Relaxed surfaces of K2SiMgS4 (I-42m)

Miller indices refer to the conventional cell with roughly a = 7.8 Å, c = 5.9 Å. A slab's termination, or an adsorbate's site, needn't be the most stable one. Unless it was free, the lattice is the bulk crystal's, which may come from another functional.

A (101) slab (12 K, 6 Mg, 24 S and 6 Si atoms), relaxed in r2SCAN+rVV10 with the first 20 atoms held:
48
Lattice="7.6378 0 0 0 9.8893 0 0 0 30.1152" pbc="T T F"
Mg 0 1.995 12.632
K 3.819 1.995 12.632
K 0 6.94 12.632
Mg 3.819 6.94 12.632
S 1.191 4.062 13.269
S 5.01 9.007 13.269
S 6.447 2.222 14.783
S 2.628 7.167 14.783
Si 0 3.99 15.058
K 3.819 3.99 15.058
K 0 8.935 15.058
Si 3.819 8.935 15.058
S 2.628 0.814 15.333
S 6.447 5.759 15.333
S 1.191 3.919 16.846
S 5.01 8.864 16.846
K 0 1.041 17.483
Mg 3.819 1.041 17.483
Mg 0 5.986 17.483
K 3.819 5.986 17.483
K 5.684 2.523 7.66
S 0.41 9.672 8.228
S 5.599 5.514 8.33
Mg 6.818 7.574 8.504
S 3.198 3.331 9.411
K 3.334 9.784 9.65
Si 4.141 5.116 10.003
K 0.459 4.493 10.165
Si 7.349 0.052 10.27
S 2.722 6.709 10.344
S 6.37 1.909 10.54
S 5.969 8.365 10.489
S 1.182 9.876 11.84
S 5.153 4.974 11.898
S 1.334 7.951 18.217
S 5.001 3.049 18.276
S 2.552 1.127 19.575
S 2.15 4.56 19.626
Si 3.53 2.984 19.845
S 6.541 6.217 19.771
K 4.278 8.433 19.95
Si 0.322 7.81 20.113
K 7.153 3.142 20.466
S 7.017 9.595 20.705
Mg 2.999 5.352 21.611
S 1.781 7.412 21.785
S 4.229 3.253 21.888
K 1.865 0.514 22.455

A (213) slab (12 K, 6 Mg, 24 S and 6 Si atoms), relaxed in r2SCAN+rVV10 with the first 19 atoms held:
48
Lattice="6.2477 0 0 1.5791 16.4282 0 0 0 26.2714" pbc="T T F"
S 7.155 14.576 11.318
Mg 6.248 5.326 11.35
K 3.913 13.541 11.35
S 5.576 1.471 11.875
S 2.128 10.704 11.94
S 3.884 5.209 12.054
K 2.334 2.439 12.243
Si 6.248 10.653 12.243
K 2.334 7.765 13.136
S 5.576 8.801 13.103
Mg 6.248 15.979 13.136
S 0.549 4.929 13.725
S 5.576 12.124 13.66
S 3.884 15.861 13.839
Si 4.669 4.878 14.028
K 2.334 13.092 14.028
K 0.755 1.99 14.921
S 3.997 3.025 14.889
Mg 4.669 10.204 14.921
K 5.475 12.645 7.51
S 3.556 5.884 8.079
S 2.405 12.805 8.058
Mg 2.434 15.128 8.284
S 5.17 0.061 8.488
K 4.099 2.868 9.136
Si 1.892 5.697 9.163
S 0.986 3.888 9.566
S 3.552 16.42 9.973
S 0.976 7.269 10.129
K 4.092 8.338 10.147
Mg 1.342 12.236 10.157
S 5.466 11.082 10.256
Si 6.133 0.04 10.426
S 3.928 6.331 15.438
S 6.817 15.567 15.469
S 2.31 9.96 15.668
Si 4.655 15.516 15.876
K 6.923 7.094 15.991
Mg 2.764 4.361 16.465
S 4.066 13.605 16.575
S 2.552 0.652 17.171
K 7.054 12.943 17.167
Si 3.318 9.166 17.298
S 5.325 9.599 17.259
S 0.777 4.352 17.615
K 5.641 1.353 17.834
S 2.464 8.021 18.693
K 5.477 6.622 18.975

A (103) slab (12 K, 6 Mg, 24 S and 6 Si atoms), relaxed in r2SCAN+rVV10 with the first 21 atoms held:
48
Lattice="7.6378 0 0 -3.8189 11.8795 0 0 0 28.2338" pbc="T T F"
S 6.447 1.502 11.746
S 2.628 3.011 11.819
Mg 0 8.196 11.782
K 3.819 8.196 11.782
S -2.628 11.084 12.376
K 0 4.513 12.792
Si 3.819 4.513 12.792
S 1.191 9.823 13.208
Mg 0 0.83 13.802
K 3.819 0.83 13.802
S 2.628 6.016 13.765
S -1.191 7.525 13.838
S 5.01 3.718 14.395
Si 0 9.027 14.812
K 3.819 9.027 14.812
S 1.191 2.457 15.228
K 0 5.344 15.821
Mg 3.819 5.344 15.821
S -1.191 10.529 15.785
S 6.447 0.159 15.858
S 1.191 8.231 16.415
S -0.727 5.931 7.467
K -3.184 9.954 7.62
S 1.21 0.711 9.138
K 1.089 3.731 9.053
Si -0.316 6.98 9.109
S -1.301 8.691 9.713
S 2.554 10.338 9.886
S 1.191 6.499 10.429
K -0.113 11.509 10.62
Si 3.841 11.779 10.681
Mg 4.828 2.976 10.841
S 5.04 5.28 11.141
Si -0.133 1.784 16.794
K 3.467 1.782 17.018
S 6.172 3.293 17.264
Mg 0.863 10.615 17.289
S 5.144 6.696 17.417
S 2.534 4.57 17.798
S 0.674 1.083 18.619
K 4.262 9.606 18.771
Si 3.98 5.681 18.983
S 4.621 0.056 19.29
Mg 5.998 2.058 19.307
K 0.131 6.191 19.32
S 3.054 7.07 20.203
S 5.131 4.301 20.27
K 2.636 2.533 20.507
